Relaxed structures from a DFT study of cyclo[C(C(CH2)(CH3))CHCHC(CH2)CHCH] adsorbed on Ru(0001)

They can include metastable forms and reference structures, such as a clean host or a free molecule. Learned potentials proposed many of the starting structures, and made any amorphous part.

A slab (C10H11Ru100), relaxed in rev-vdW-DF2 with the first 50 atoms held:
121
Lattice="13.5531 0 0 -6.7765 11.7373 0 0 0 25" pbc="T T F"
Ru 0 1.565 6
Ru 2.711 1.565 6
Ru 5.421 1.565 6
Ru 8.132 1.565 6
Ru 10.842 1.565 6
Ru -1.355 3.912 6
Ru 1.355 3.912 6
Ru 4.066 3.912 6
Ru 6.777 3.912 6
Ru 9.487 3.912 6
Ru -2.711 6.26 6
Ru 0 6.26 6
Ru 2.711 6.26 6
Ru 5.421 6.26 6
Ru 8.132 6.26 6
Ru -4.066 8.607 6
Ru -1.355 8.607 6
Ru 1.355 8.607 6
Ru 4.066 8.607 6
Ru 6.776 8.607 6
Ru -5.421 10.955 6
Ru -2.711 10.955 6
Ru 0 10.955 6
Ru 2.711 10.955 6
Ru 5.421 10.955 6
Ru 1.355 0.782 8.138
Ru 4.066 0.782 8.138
Ru 6.777 0.782 8.138
Ru 9.487 0.782 8.138
Ru 12.198 0.782 8.138
Ru 0 3.13 8.138
Ru 2.711 3.13 8.138
Ru 5.421 3.13 8.138
Ru 8.132 3.13 8.138
Ru 10.843 3.13 8.138
Ru -1.355 5.477 8.138
Ru 1.355 5.477 8.138
Ru 4.066 5.477 8.138
Ru 6.777 5.477 8.138
Ru 9.487 5.477 8.138
Ru -2.711 7.825 8.138
Ru 0 7.825 8.138
Ru 2.711 7.825 8.138
Ru 5.421 7.825 8.138
Ru 8.132 7.825 8.138
Ru -4.066 10.172 8.138
Ru -1.355 10.172 8.138
Ru 1.355 10.172 8.138
Ru 4.066 10.172 8.138
Ru 6.777 10.172 8.138
Ru -0.001 1.568 10.276
Ru 2.709 1.566 10.276
Ru 5.423 1.562 10.271
Ru 8.128 1.564 10.272
Ru 10.836 1.561 10.28
Ru -1.358 3.919 10.269
Ru 1.351 3.915 10.278
Ru 4.065 3.908 10.272
Ru 6.779 3.908 10.277
Ru 9.48 3.91 10.273
Ru -2.714 6.267 10.272
Ru 0.001 6.251 10.252
Ru 2.711 6.263 10.276
Ru 5.424 6.255 10.274
Ru 8.127 6.258 10.274
Ru -4.07 8.61 10.278
Ru -1.369 8.615 10.263
Ru 1.367 8.611 10.263
Ru 4.069 8.61 10.283
Ru 6.777 8.607 10.273
Ru -5.42 10.952 10.28
Ru -2.708 10.955 10.281
Ru -0.002 10.957 10.275
Ru 2.707 10.955 10.281
Ru 5.421 10.953 10.287
Ru 1.393 0.753 12.333
Ru 4.065 0.779 12.339
Ru 6.778 0.805 12.342
Ru 9.458 0.76 12.338
Ru 2.757 3.108 12.332
Ru 5.42 3.123 12.341
Ru 8.13 3.123 12.34
Ru 4.106 5.462 12.331
Ru 6.776 5.473 12.341
Ru 9.439 5.473 12.329
Ru -2.784 7.831 12.344
Ru 2.785 7.825 12.345
Ru 5.423 7.818 12.34
Ru 8.134 7.821 12.338
Ru 0.001 7.865 12.338
Ru -4.071 10.172 12.343
Ru 4.069 10.173 12.34
Ru 6.784 10.159 12.341
Ru 12.186 0.757 12.356
Ru 0.004 3.088 12.428
Ru 10.805 3.11 12.353
Ru -1.413 5.484 12.364
Ru 1.407 5.465 12.39
Ru -1.362 10.2 12.359
Ru 1.362 10.193 12.359
C -1.27 2.513 14.2
C 0.011 9.099 14.262
H 11.292 3.019 14.389
C -1.251 6.907 14.406
C -0.004 7.642 14.431
C -0.047 4.708 14.503
C -1.284 5.47 14.513
C 1.223 6.87 14.451
H 12.232 1.482 14.604
C -0.055 3.244 14.568
C 1.211 5.439 14.566
H -0.897 9.624 14.615
H 0.925 9.609 14.622
H 2.152 7.397 14.716
H -2.171 7.455 14.67
H -2.177 5.014 14.947
H 2.091 4.949 14.982
H 0.965 1.44 15.167
H 2.014 2.865 15.169
C 0.99 2.52 15.384
H 0.799 2.661 16.464

A slab (C10H11Ru100), relaxed in rev-vdW-DF2 with the first 50 atoms held:
121
Lattice="13.5531 0 0 -6.7765 11.7373 0 0 0 25" pbc="T T F"
Ru 0 1.565 6
Ru 2.711 1.565 6
Ru 5.421 1.565 6
Ru 8.132 1.565 6
Ru 10.842 1.565 6
Ru -1.355 3.912 6
Ru 1.355 3.912 6
Ru 4.066 3.912 6
Ru 6.777 3.912 6
Ru 9.487 3.912 6
Ru -2.711 6.26 6
Ru 0 6.26 6
Ru 2.711 6.26 6
Ru 5.421 6.26 6
Ru 8.132 6.26 6
Ru -4.066 8.607 6
Ru -1.355 8.607 6
Ru 1.355 8.607 6
Ru 4.066 8.607 6
Ru 6.776 8.607 6
Ru -5.421 10.955 6
Ru -2.711 10.955 6
Ru 0 10.955 6
Ru 2.711 10.955 6
Ru 5.421 10.955 6
Ru 1.355 0.782 8.138
Ru 4.066 0.782 8.138
Ru 6.777 0.782 8.138
Ru 9.487 0.782 8.138
Ru 12.198 0.782 8.138
Ru 0 3.13 8.138
Ru 2.711 3.13 8.138
Ru 5.421 3.13 8.138
Ru 8.132 3.13 8.138
Ru 10.843 3.13 8.138
Ru -1.355 5.477 8.138
Ru 1.355 5.477 8.138
Ru 4.066 5.477 8.138
Ru 6.777 5.477 8.138
Ru 9.487 5.477 8.138
Ru -2.711 7.825 8.138
Ru 0 7.825 8.138
Ru 2.711 7.825 8.138
Ru 5.421 7.825 8.138
Ru 8.132 7.825 8.138
Ru -4.066 10.172 8.138
Ru -1.355 10.172 8.138
Ru 1.355 10.172 8.138
Ru 4.066 10.172 8.138
Ru 6.777 10.172 8.138
Ru -0.002 1.561 10.275
Ru 2.707 1.559 10.264
Ru 5.423 1.557 10.274
Ru 8.134 1.565 10.267
Ru 10.848 1.561 10.273
Ru -1.362 3.915 10.282
Ru 1.345 3.922 10.268
Ru 4.063 3.913 10.26
Ru 6.768 3.913 10.276
Ru 9.487 3.911 10.276
Ru -2.708 6.262 10.281
Ru -0.005 6.263 10.277
Ru 2.703 6.261 10.273
Ru 5.417 6.254 10.28
Ru 8.124 6.256 10.28
Ru -4.064 8.608 10.284
Ru -1.354 8.609 10.271
Ru 1.357 8.614 10.274
Ru 4.067 8.611 10.27
Ru 6.776 8.607 10.278
Ru -2.712 10.949 10.274
Ru -5.422 10.963 10.278
Ru 0.008 10.952 10.273
Ru 2.712 10.954 10.273
Ru 5.423 10.964 10.272
Ru 4.116 0.73 12.329
Ru 6.818 0.744 12.329
Ru 9.498 0.786 12.343
Ru 12.169 0.759 12.336
Ru 2.695 3.131 12.337
Ru 8.172 3.101 12.326
Ru 10.82 3.134 12.335
Ru -1.366 5.494 12.338
Ru 1.318 5.545 12.334
Ru 9.509 5.476 12.334
Ru -2.703 7.831 12.342
Ru 0.001 7.826 12.338
Ru 8.143 7.842 12.333
Ru 2.699 7.866 12.329
Ru 5.417 7.876 12.329
Ru -4.059 10.15 12.334
Ru -1.351 10.173 12.337
Ru 1.362 10.173 12.343
Ru 4.073 10.172 12.343
Ru 6.77 10.159 12.336
Ru 1.377 0.762 12.394
Ru -0.051 3.145 12.363
Ru 5.457 3.078 12.381
Ru 4.045 5.521 12.38
Ru 6.809 5.493 12.403
H -0.47 2.867 14.268
C 4.255 2.508 14.413
C 2.981 4.628 14.438
C 1.713 2.409 14.547
C 2.954 3.169 14.467
C 5.487 3.242 14.531
C 5.488 4.693 14.517
C 4.206 5.375 14.533
C 1.661 0.963 14.561
C 6.721 5.434 14.6
H 4.3 1.447 14.693
H 2.072 5.176 14.711
H 2.569 0.419 14.838
H 6.362 2.732 14.942
C 0.434 3.099 14.938
H 0.774 0.543 15.046
H 7.588 4.888 14.985
H 4.168 6.383 14.954
H 6.644 6.456 14.987
H 0.494 4.182 15.071
H 0.056 2.652 15.876

A slab (C10H11Ru100), relaxed in rev-vdW-DF2 with the first 50 atoms held:
121
Lattice="13.5531 0 0 -6.7765 11.7373 0 0 0 25" pbc="T T F"
Ru 0 1.565 6
Ru 2.711 1.565 6
Ru 5.421 1.565 6
Ru 8.132 1.565 6
Ru 10.842 1.565 6
Ru -1.355 3.912 6
Ru 1.355 3.912 6
Ru 4.066 3.912 6
Ru 6.777 3.912 6
Ru 9.487 3.912 6
Ru -2.711 6.26 6
Ru 0 6.26 6
Ru 2.711 6.26 6
Ru 5.421 6.26 6
Ru 8.132 6.26 6
Ru -4.066 8.607 6
Ru -1.355 8.607 6
Ru 1.355 8.607 6
Ru 4.066 8.607 6
Ru 6.776 8.607 6
Ru -5.421 10.955 6
Ru -2.711 10.955 6
Ru 0 10.955 6
Ru 2.711 10.955 6
Ru 5.421 10.955 6
Ru 1.355 0.782 8.138
Ru 4.066 0.782 8.138
Ru 6.777 0.782 8.138
Ru 9.487 0.782 8.138
Ru 12.198 0.782 8.138
Ru 0 3.13 8.138
Ru 2.711 3.13 8.138
Ru 5.421 3.13 8.138
Ru 8.132 3.13 8.138
Ru 10.843 3.13 8.138
Ru -1.355 5.477 8.138
Ru 1.355 5.477 8.138
Ru 4.066 5.477 8.138
Ru 6.777 5.477 8.138
Ru 9.487 5.477 8.138
Ru -2.711 7.825 8.138
Ru 0 7.825 8.138
Ru 2.711 7.825 8.138
Ru 5.421 7.825 8.138
Ru 8.132 7.825 8.138
Ru -4.066 10.172 8.138
Ru -1.355 10.172 8.138
Ru 1.355 10.172 8.138
Ru 4.066 10.172 8.138
Ru 6.777 10.172 8.138
Ru -1.374 8.615 10.246
Ru 1.37 8.594 10.24
Ru 0.002 1.568 10.279
Ru 2.705 1.569 10.286
Ru 5.429 1.564 10.277
Ru 8.127 1.566 10.269
Ru 10.844 1.567 10.28
Ru -1.358 3.91 10.274
Ru 1.361 3.921 10.267
Ru 4.061 3.915 10.278
Ru 6.777 3.911 10.272
Ru 9.479 3.912 10.275
Ru 0.008 6.249 10.274
Ru -2.724 6.254 10.278
Ru 2.711 6.252 10.278
Ru 5.421 6.256 10.278
Ru 8.129 6.255 10.279
Ru -4.072 8.606 10.273
Ru 4.068 8.603 10.272
Ru 6.779 8.605 10.271
Ru -5.424 10.954 10.277
Ru -2.716 10.963 10.263
Ru 0.004 10.963 10.273
Ru 2.71 10.958 10.269
Ru 5.429 10.956 10.276
Ru 1.357 0.777 12.345
Ru 4.027 0.81 12.327
Ru 9.53 0.8 12.326
Ru 12.196 0.785 12.341
Ru 0.007 3.093 12.328
Ru 2.726 3.127 12.342
Ru 5.413 3.143 12.341
Ru 8.137 3.136 12.341
Ru 10.822 3.115 12.336
Ru 4.079 5.468 12.345
Ru 6.767 5.473 12.344
Ru 9.468 5.465 12.343
Ru -2.766 7.817 12.323
Ru -0.028 7.827 12.321
Ru 2.782 7.812 12.336
Ru 5.427 7.825 12.337
Ru 8.136 7.823 12.342
Ru -1.381 10.146 12.348
Ru -4.085 10.175 12.331
Ru 4.12 10.194 12.321
Ru 6.787 10.163 12.342
Ru 6.751 0.788 12.415
Ru -1.374 5.448 12.355
Ru 1.423 10.162 12.381
Ru 1.299 5.498 12.499
C 0.002 5.344 14.289
H -1.102 5.646 14.301
C 0.589 7.832 14.418
C 1.652 8.841 14.378
C -0.756 8.338 14.462
C -1.058 9.773 14.49
C 1.381 10.244 14.534
C 0.022 10.742 14.503
C 6.561 0.436 14.577
C 0.967 6.388 14.561
H 2.669 8.519 14.65
H -1.558 7.67 14.796
H 5.565 0.724 14.934
H 0.113 4.412 14.854
H 2.161 10.898 14.933
H -1.997 10.069 14.968
H 7.362 1.016 15.05
H 3.007 6.59 15.348
H 2.302 4.98 15.517
C 2.07 6.053 15.549
H 1.739 6.312 16.572

A slab (C10H11Ru100), relaxed in rev-vdW-DF2 with the first 50 atoms held:
121
Lattice="13.5531 0 0 -6.7765 11.7373 0 0 0 25" pbc="T T F"
Ru 0 1.565 6
Ru 2.711 1.565 6
Ru 5.421 1.565 6
Ru 8.132 1.565 6
Ru 10.842 1.565 6
Ru -1.355 3.912 6
Ru 1.355 3.912 6
Ru 4.066 3.912 6
Ru 6.777 3.912 6
Ru 9.487 3.912 6
Ru -2.711 6.26 6
Ru 0 6.26 6
Ru 2.711 6.26 6
Ru 5.421 6.26 6
Ru 8.132 6.26 6
Ru -4.066 8.607 6
Ru -1.355 8.607 6
Ru 1.355 8.607 6
Ru 4.066 8.607 6
Ru 6.776 8.607 6
Ru -5.421 10.955 6
Ru -2.711 10.955 6
Ru 0 10.955 6
Ru 2.711 10.955 6
Ru 5.421 10.955 6
Ru 1.355 0.782 8.138
Ru 4.066 0.782 8.138
Ru 6.777 0.782 8.138
Ru 9.487 0.782 8.138
Ru 12.198 0.782 8.138
Ru 0 3.13 8.138
Ru 2.711 3.13 8.138
Ru 5.421 3.13 8.138
Ru 8.132 3.13 8.138
Ru 10.843 3.13 8.138
Ru -1.355 5.477 8.138
Ru 1.355 5.477 8.138
Ru 4.066 5.477 8.138
Ru 6.777 5.477 8.138
Ru 9.487 5.477 8.138
Ru -2.711 7.825 8.138
Ru 0 7.825 8.138
Ru 2.711 7.825 8.138
Ru 5.421 7.825 8.138
Ru 8.132 7.825 8.138
Ru -4.066 10.172 8.138
Ru -1.355 10.172 8.138
Ru 1.355 10.172 8.138
Ru 4.066 10.172 8.138
Ru 6.777 10.172 8.138
Ru -0.002 1.568 10.289
Ru 2.711 1.573 10.279
Ru 5.422 1.571 10.273
Ru 8.132 1.568 10.275
Ru 10.842 1.565 10.273
Ru -1.354 3.909 10.284
Ru 1.358 3.914 10.281
Ru 4.066 3.915 10.273
Ru 6.771 3.911 10.277
Ru 9.482 3.913 10.274
Ru -0.002 6.245 10.262
Ru -2.706 6.258 10.277
Ru 2.712 6.26 10.275
Ru 5.419 6.259 10.272
Ru 8.129 6.264 10.272
Ru -4.062 8.609 10.28
Ru -1.365 8.611 10.252
Ru 1.369 8.615 10.262
Ru 4.064 8.604 10.28
Ru 6.777 8.608 10.276
Ru -5.42 10.955 10.276
Ru -2.704 10.954 10.27
Ru 0.008 10.954 10.272
Ru 2.714 10.955 10.279
Ru 5.416 10.955 10.28
Ru 6.797 0.825 12.329
Ru 9.484 0.782 12.338
Ru 12.186 0.783 12.341
Ru 0 3.128 12.341
Ru 5.417 3.135 12.341
Ru 8.131 3.131 12.34
Ru 10.839 3.132 12.338
Ru 2.707 3.165 12.34
Ru -1.386 5.414 12.347
Ru 4.09 5.463 12.342
Ru 6.773 5.48 12.341
Ru 9.458 5.453 12.33
Ru 0.035 7.805 12.331
Ru 5.421 7.825 12.339
Ru 8.093 7.798 12.332
Ru 1.397 10.229 12.347
Ru 4.07 10.175 12.343
Ru 6.735 10.158 12.332
Ru 1.341 0.806 12.355
Ru 4.066 0.821 12.355
Ru 1.376 5.461 12.362
Ru -2.744 7.786 12.389
Ru 2.74 7.813 12.361
Ru -4.101 10.191 12.428
Ru -1.319 10.216 12.362
C -3.944 11.568 14.209
C 1.126 7.165 14.251
H 3.766 0.436 14.393
C -1.411 7.231 14.446
C -0.129 7.907 14.426
C -0.144 9.354 14.401
C -2.65 9.41 14.503
C -1.372 10.101 14.511
H 1.967 0.387 14.618
H 1.111 6.12 14.616
H 2.034 7.69 14.608
C -2.645 7.957 14.564
C -3.916 10.148 14.569
H -1.418 6.162 14.71
H 0.792 9.877 14.662
H -1.319 11.102 14.946
H -3.507 7.438 14.985
H 8.276 8.543 15.164
H 7.567 10.162 15.174
C -5.063 9.6 15.385
H -4.843 9.687 16.465
